Relaxed structures: Pm-3m CuAu3(110) on P4/mmm MnIr(110)

2 cells of CuAu3(110) on 3 of MnIr(110), with [001] along [1-10]; the film is strained by −3.5% and −4.6% in the plane and +6.4% along its normal. The learned potential PET-MAD placed the film on the substrate, for up to three pairs of terminations. DFT then relaxed up to 6 Å on each side of the interface, with the rest of the substrate held and the rest of the film rigid, and the same atoms of each slab alone.

The strained slab of Pm-3m CuAu3(110) alone (30 Au and 10 Cu atoms), relaxed in r2SCAN+rVV10:
40
Lattice="0 3.8584 0 -10.7946 0 0 0 0 26.88" pbc="T T F"
Au -9.859 0.006 6.718
Au -4.462 0.006 6.718
Cu -7.16 0.006 6.949
Cu -1.763 0.006 6.949
Au -8.512 1.935 8.136
Au -5.809 1.935 8.136
Au -3.115 1.935 8.136
Au -0.412 1.935 8.136
Cu -9.86 0.006 9.661
Au -7.162 0.006 9.68
Cu -4.463 0.006 9.661
Au -1.764 0.006 9.68
Au -8.514 1.935 11.163
Au -5.809 1.935 11.162
Au -3.117 1.935 11.163
Au -0.412 1.935 11.162
Au -9.861 0.006 12.683
Cu -7.162 0.006 12.683
Au -4.463 0.006 12.683
Cu -1.765 0.006 12.683
Au -8.511 1.935 14.187
Au -5.813 1.935 14.187
Au -3.114 1.935 14.187
Au -0.416 1.935 14.187
Cu -9.863 0.006 15.697
Au -7.161 0.006 15.699
Cu -4.465 0.006 15.697
Au -1.764 0.006 15.699
Au -8.515 1.935 17.19
Au -5.81 1.935 17.195
Au -3.118 1.935 17.19
Au -0.413 1.935 17.195
Au -9.856 0.006 18.743
Au -4.459 0.006 18.743
Cu -7.159 0.007 18.811
Cu -1.762 0.007 18.811
Au -8.47 1.937 20.196
Au -5.831 1.936 20.201
Au -3.072 1.937 20.196
Au -0.434 1.936 20.201

The interface (30 Au, 10 Cu, 18 Ir and 18 Mn atoms), relaxed in r2SCAN+rVV10:
76
Lattice="0 3.8584 0 -10.7946 0 0 0 0 40.32" pbc="T T F"
Ir -8.995 0 7.305
Ir -5.397 0 7.305
Ir -1.799 0 7.305
Mn -7.196 1.929 7.305
Mn -3.598 1.929 7.305
Mn 0 1.929 7.305
Mn -7.196 0 9.234
Mn -3.598 0 9.234
Mn 0 0 9.234
Ir -8.995 1.929 9.234
Ir -5.397 1.929 9.234
Ir -1.799 1.929 9.234
Ir -8.995 0 11.163
Ir -5.397 0 11.163
Ir -1.799 0 11.163
Mn -7.196 1.929 11.163
Mn -3.598 1.929 11.163
Mn 0 1.929 11.163
Mn -7.195 0 13.093
Mn -3.592 0 13.093
Mn -0.01 0 13.096
Ir -9.006 1.929 13.081
Ir -5.389 1.929 13.086
Ir -1.801 1.929 13.093
Ir -9.005 0 15.015
Ir -5.387 0 15.025
Ir -1.805 0 15.048
Mn -7.199 1.929 14.99
Mn -3.594 1.929 15.04
Mn -0.011 1.929 15.036
Mn -7.186 0 16.879
Ir -8.965 1.929 16.911
Ir -5.439 1.929 16.942
Mn -10.78 0 16.98
Mn -3.625 0 16.999
Ir -1.795 1.929 16.961
Au -8.818 0 18.937
Au -5.604 0 19.066
Au -1.807 0 19.079
Cu -7.208 1.929 19.06
Au -3.734 1.929 19.135
Au -10.703 1.929 19.182
Cu -1.904 1.93 20.908
Au -10.242 3.856 21.282
Au -7.337 3.855 21.263
Au -3.82 3.858 21.37
Au -5.715 1.927 22.509
Cu -8.548 1.926 22.688
Au -0.427 1.927 22.925
Cu -3.104 1.928 23.032
Au -7.144 3.856 24.149
Au -9.811 3.856 24.306
Au -4.501 3.856 24.269
Au -1.753 3.856 24.327
Au -8.476 1.927 25.789
Cu -5.778 1.927 25.789
Au -3.079 1.927 25.789
Cu -0.38 1.927 25.789
Au -9.826 3.856 27.294
Au -7.127 3.856 27.294
Au -4.428 3.856 27.294
Au -1.73 3.856 27.294
Cu -8.512 1.927 28.777
Au -5.754 1.927 28.812
Cu -3.115 1.927 28.777
Au -0.357 1.927 28.812
Au -7.26 3.855 30.191
Au -1.863 3.855 30.191
Au -9.927 3.856 30.474
Au -4.529 3.856 30.474
Cu -5.81 1.929 31.688
Cu -0.412 1.929 31.688
Au -8.536 1.928 31.913
Au -3.139 1.928 31.913
Au -6.859 0 33.01
Au -1.461 0 33.01

The strained slab of Pm-3m CuAu3(110) alone (30 Au and 10 Cu atoms), relaxed in r2SCAN+rVV10:
40
Lattice="0 3.8584 0 -10.7946 0 0 0 0 28" pbc="T T F"
Au -8.682 3.856 6.93
Au -10.676 1.927 7.042
Au -1.903 3.856 7.107
Au -3.908 1.927 7.23
Au -5.822 3.856 7.314
Cu -7.332 1.927 7.942
Cu -1.901 1.927 8.874
Au -10.559 3.856 9.081
Au -3.805 3.856 9.391
Au -7.665 3.856 9.589
Au -5.752 1.927 10.482
Au -0.391 1.927 10.902
Cu -8.545 1.927 11.041
Cu -3.087 1.927 11.044
Au -4.465 3.856 12.27
Au -9.835 3.856 12.373
Au -7.093 3.856 12.35
Au -1.739 3.856 12.368
Au -8.501 1.927 13.855
Cu -5.802 1.927 13.855
Au -3.103 1.927 13.855
Cu -0.405 1.927 13.855
Au -9.85 3.856 15.359
Au -7.152 3.856 15.359
Au -4.453 3.856 15.359
Au -1.754 3.856 15.359
Cu -8.536 1.927 16.843
Cu -3.139 1.927 16.843
Au -5.779 1.927 16.878
Au -0.381 1.927 16.878
Au -7.285 3.855 18.257
Au -1.887 3.855 18.257
Au -9.951 3.856 18.539
Au -4.554 3.856 18.539
Cu -5.834 1.929 19.753
Cu -0.437 1.929 19.753
Au -8.561 1.928 19.978
Au -3.163 1.928 19.978
Au -6.883 0 21.076
Au -1.486 0 21.076

The interface (30 Au, 10 Cu, 18 Ir and 18 Mn atoms), relaxed in r2SCAN+rVV10:
76
Lattice="0 3.8584 0 -10.7946 0 0 0 0 38.4" pbc="T T F"
Ir -8.995 0 6.502
Ir -5.397 0 6.502
Ir -1.799 0 6.502
Mn -7.196 1.929 6.502
Mn -3.598 1.929 6.502
Mn 0 1.929 6.502
Mn -7.196 0 8.431
Mn -3.598 0 8.431
Mn 0 0 8.431
Ir -8.995 1.929 8.431
Ir -5.397 1.929 8.431
Ir -1.799 1.929 8.431
Ir -8.995 0 10.361
Ir -5.397 0 10.361
Ir -1.799 0 10.361
Mn -7.196 1.929 10.361
Mn -3.598 1.929 10.361
Mn 0 1.929 10.361
Mn -10.79 0 12.286
Mn -7.189 0 12.306
Mn -3.61 0 12.287
Ir -8.985 1.929 12.287
Ir -5.401 1.929 12.296
Ir -1.805 1.929 12.268
Ir -8.997 0 14.221
Ir -5.384 0 14.245
Ir -1.811 0 14.191
Mn -3.578 1.929 14.225
Mn -0.019 1.929 14.194
Mn -7.194 1.929 14.273
Mn -3.545 0.001 16.149
Mn -0.051 0 16.062
Ir -9.105 1.929 16.132
Ir -1.78 1.93 16.141
Mn -7.205 0 16.171
Ir -5.303 1.929 16.157
Au -7.176 1.929 18.049
Au -1.702 0.002 18.166
Au -9.389 3.857 18.197
Au -5.101 0 18.333
Au -3.354 1.93 19.461
Cu -0.596 1.932 19.645
Au -8.847 1.927 20.098
Cu -5.908 1.928 20.203
Au -1.954 0.002 21.039
Au -7.362 3.857 21.38
Au -4.585 3.857 21.363
Au -10.121 3.857 21.499
Cu -3.388 1.928 22.827
Au -0.803 1.928 22.819
Cu -8.795 1.927 22.908
Au -6.068 1.928 22.893
Au -10.168 3.857 24.381
Au -7.469 3.857 24.381
Au -4.771 3.857 24.381
Au -2.072 3.857 24.381
Au -8.819 1.928 25.886
Cu -6.12 1.928 25.886
Au -3.421 1.928 25.886
Cu -0.723 1.928 25.886
Au -10.165 3.856 27.391
Au -7.469 3.857 27.392
Au -4.767 3.856 27.391
Au -2.072 3.857 27.392
Cu -8.817 1.929 28.872
Au -6.119 1.927 28.877
Cu -3.42 1.929 28.872
Au -0.721 1.927 28.877
Au -10.161 3.856 30.457
Au -7.47 3.856 30.46
Au -4.764 3.856 30.457
Au -2.073 3.856 30.46
Cu -6.115 1.927 31.623
Cu -0.718 1.927 31.623
Au -8.816 1.927 31.891
Au -3.419 1.927 31.891

The strained slab of Pm-3m CuAu3(110) alone (30 Au and 10 Cu atoms), relaxed in r2SCAN+rVV10:
40
Lattice="0 3.8584 0 -10.7946 0 0 0 0 26.88" pbc="T T F"
Au -10.186 0.001 6.704
Au -7.426 0.001 6.705
Au -4.789 0.001 6.704
Au -2.028 0.001 6.705
Cu -6.107 1.93 8.104
Cu -0.71 1.93 8.104
Au -8.806 1.93 8.166
Au -3.409 1.93 8.166
Au -10.157 0.001 9.677
Au -7.458 0.001 9.678
Au -4.759 0.001 9.677
Au -2.061 0.001 9.678
Cu -8.808 1.931 11.154
Au -6.109 1.93 11.159
Cu -3.41 1.931 11.154
Au -0.712 1.93 11.159
Au -10.158 0.001 12.691
Au -7.459 0.001 12.691
Au -4.76 0.001 12.691
Au -2.062 0.001 12.691
Au -8.808 1.93 14.196
Cu -6.11 1.93 14.196
Au -3.411 1.93 14.196
Cu -0.712 1.93 14.196
Au -10.155 0.001 15.701
Au -7.459 0.001 15.702
Au -4.757 0.001 15.701
Au -2.062 0.001 15.702
Cu -8.807 1.931 17.182
Au -6.109 1.93 17.187
Cu -3.41 1.931 17.182
Au -0.711 1.93 17.187
Au -10.151 0 18.767
Au -4.753 0 18.767
Au -7.46 3.858 18.77
Au -2.063 3.858 18.77
Cu -6.105 1.93 19.933
Cu -0.708 1.93 19.933
Au -8.806 1.93 20.201
Au -3.408 1.93 20.201
